Relaxed structures: Pnma NiSi(001) on Fm-3m BaSe(100)

4 cells of NiSi(001) on 3 of BaSe(100), with [010] along [001]; the film is strained by −0.7% and −3.0% in the plane and +2.3% along its normal. The learned potential PET-MAD placed the film on the substrate, for up to three pairs of terminations. DFT then relaxed up to 6 Å on each side of the interface, with the rest of the substrate held and the rest of the film rigid, and the same atoms of each slab alone.

The interface (18 Ba, 40 Ni, 18 Se and 40 Si atoms), relaxed in r2SCAN+rVV10:
116
Lattice="4.6734 4.6734 0 -9.3468 4.6734 0 0 0 46.08" pbc="T T F"
Se 0.002 0.005 7.101
Ba -2.334 2.341 7.124
Ba 2.339 2.341 7.124
Se -4.672 4.679 7.101
Se 0.002 4.679 7.101
Ba -2.334 7.014 7.124
Ba 0.003 0.005 10.354
Se -2.335 2.343 10.359
Se 2.338 2.343 10.359
Ba -4.67 4.679 10.354
Ba 0.003 4.679 10.354
Se -2.335 7.017 10.359
Se 0 0 13.674
Ba -2.337 2.337 13.674
Ba 2.337 2.337 13.674
Se -4.673 4.673 13.674
Se 0 4.673 13.674
Ba -2.337 7.01 13.674
Ba 0 0 16.979
Se -2.337 2.337 16.979
Se 2.337 2.337 16.979
Ba -4.673 4.673 16.979
Ba 0 4.673 16.979
Se -2.337 7.01 16.979
Se 0.004 4.674 20.24
Ba -7.001 7.007 20.182
Ba -2.357 2.362 20.266
Se -9.342 4.675 20.339
Se -4.687 4.694 20.309
Ba -2.328 7.008 20.308
Se 2.278 2.407 23.33
Se -2.451 2.461 23.505
Ba 0.06 4.621 23.527
Se -2.222 6.915 23.609
Ba -0.011 0.021 23.725
Ba -4.811 4.831 23.749
Si -6.777 6.808 25.741
Si -3.079 3.109 25.836
Si -1.519 6.219 25.916
Ni -1.191 3.971 26.605
Ni -7.284 4.789 26.64
Ni 0.727 5.892 26.608
Ni -4.762 7.31 26.641
Si -0.139 0.166 26.947
Ni -5.182 3.318 26.922
Ni -3.279 5.219 26.953
Ni 0.663 2.199 27.067
Ni 2.505 4.038 27.086
Si -1.818 1.841 27.531
Si -5.394 5.417 27.741
Si -2.766 7.471 27.669
Si 0.457 4.242 28.024
Si -1.999 4.371 28.72
Si 0.277 6.704 28.716
Si -7.78 5.489 28.775
Si -5.469 7.783 28.78
Ni -0.716 0.716 29.315
Ni -4.216 4.239 29.39
Ni 1.649 3.035 29.466
Ni -1.913 6.561 29.509
Ni -2.483 2.478 29.985
Ni -0.131 4.823 30.125
Ni -5.964 5.963 30.088
Ni -3.641 8.332 30.092
Si -0.236 2.539 30.68
Si -6.046 3.721 30.7
Si 2.144 4.908 30.688
Si -3.728 6.054 30.715
Si -0.113 0.115 31.625
Si 2.224 2.452 31.625
Si -3.618 3.62 31.625
Si -1.281 5.957 31.625
Ni -1.359 3.698 32.264
Ni -7.201 4.866 32.264
Ni 0.978 6.034 32.264
Ni -4.864 7.203 32.264
Ni 0.394 1.946 32.92
Ni -5.448 3.114 32.92
Ni 2.731 4.282 32.92
Ni -3.111 5.451 32.92
Si -1.866 1.868 33.56
Si 0.471 4.205 33.56
Si -5.371 5.373 33.56
Si -3.034 7.71 33.56
Si -1.96 4.302 34.464
Si -7.802 5.471 34.464
Si 0.377 6.639 34.464
Si -5.465 7.807 34.464
Ni -0.71 0.717 35.108
Ni 1.626 3.054 35.108
Ni -4.216 4.222 35.108
Ni -1.879 6.559 35.108
Ni -2.475 2.479 35.74
Ni -0.138 4.816 35.74
Ni -5.98 5.984 35.74
Ni -3.643 8.321 35.74
Si -0.218 2.56 36.354
Si -6.06 3.728 36.354
Si 2.119 4.897 36.354
Si -3.723 6.065 36.354
Si -0.115 0.119 37.352
Si 2.222 2.455 37.352
Si -3.62 3.624 37.352
Si -1.283 5.961 37.352
Ni -1.381 3.723 37.867
Ni -7.223 4.891 37.867
Ni 0.956 6.059 37.867
Ni -4.886 7.228 37.867
Ni 0.345 1.996 38.524
Ni -5.497 3.164 38.524
Ni 2.682 4.332 38.524
Ni -3.16 5.501 38.524
Si -1.866 1.869 39.02
Si 0.471 4.206 39.02
Si -5.371 5.374 39.02
Si -3.034 7.711 39.02

The strained slab of Pnma NiSi(001) alone (40 Ni and 40 Si atoms), relaxed in r2SCAN+rVV10:
80
Lattice="4.6734 4.6734 0 -9.3468 4.6734 0 0 0 26.88" pbc="T T F"
Si -3.273 3.287 6.9
Si -6.799 6.812 6.865
Si -0.265 0.278 7.205
Si -1.428 6.114 7.159
Ni -1.23 3.884 7.545
Ni 0.802 5.918 7.546
Ni -7.386 4.759 7.573
Ni -4.749 7.4 7.572
Ni 0.602 2.139 8.086
Ni -5.238 3.301 8.079
Ni 2.548 4.085 8.091
Ni -3.287 5.253 8.087
Si -1.791 1.802 8.486
Si -5.45 5.462 8.686
Si -2.854 7.54 8.69
Si 0.455 4.232 8.914
Si -1.994 4.287 9.681
Si -7.829 5.486 9.695
Si 0.385 6.678 9.681
Si -5.479 7.832 9.698
Ni -0.73 0.732 10.282
Ni -4.226 4.233 10.348
Ni 1.637 3.041 10.382
Ni -1.867 6.536 10.373
Ni -2.463 2.467 10.974
Ni -0.131 4.812 11.02
Ni -5.968 5.97 10.972
Ni -3.63 8.313 10.973
Si -0.215 2.533 11.617
Si -6.049 3.712 11.618
Si 2.145 4.891 11.619
Si -3.712 6.053 11.621
Si -0.106 0.112 12.54
Si 2.231 2.449 12.54
Si -3.611 3.617 12.54
Si -1.274 5.954 12.54
Ni -1.352 3.694 13.179
Ni -7.194 4.863 13.179
Ni 0.985 6.031 13.179
Ni -4.857 7.199 13.179
Ni 0.401 1.942 13.835
Ni -5.441 3.111 13.835
Ni 2.737 4.279 13.835
Ni -3.104 5.447 13.835
Si -1.859 1.865 14.475
Si 0.478 4.201 14.475
Si -5.364 5.37 14.475
Si -3.027 7.706 14.475
Si -1.953 4.299 15.379
Si -7.795 5.467 15.379
Si 0.384 6.636 15.379
Si -5.458 7.804 15.379
Ni -0.703 0.714 16.022
Ni 1.633 3.05 16.022
Ni -4.209 4.219 16.022
Ni -1.872 6.556 16.022
Ni -2.468 2.476 16.655
Ni -0.131 4.813 16.655
Ni -5.973 5.981 16.655
Ni -3.636 8.318 16.655
Si -0.211 2.557 17.269
Si -6.053 3.725 17.269
Si 2.126 4.893 17.269
Si -3.716 6.062 17.269
Si -0.108 0.116 18.267
Si 2.229 2.452 18.267
Si -3.613 3.621 18.267
Si -1.276 5.957 18.267
Ni -1.374 3.72 18.782
Ni -7.216 4.888 18.782
Ni 0.963 6.056 18.782
Ni -4.879 7.225 18.782
Ni 0.352 1.992 19.439
Ni -5.49 3.161 19.439
Ni 2.689 4.329 19.439
Ni -3.153 5.497 19.439
Si -1.859 1.866 19.935
Si 0.478 4.203 19.935
Si -5.364 5.371 19.935
Si -3.027 7.708 19.935
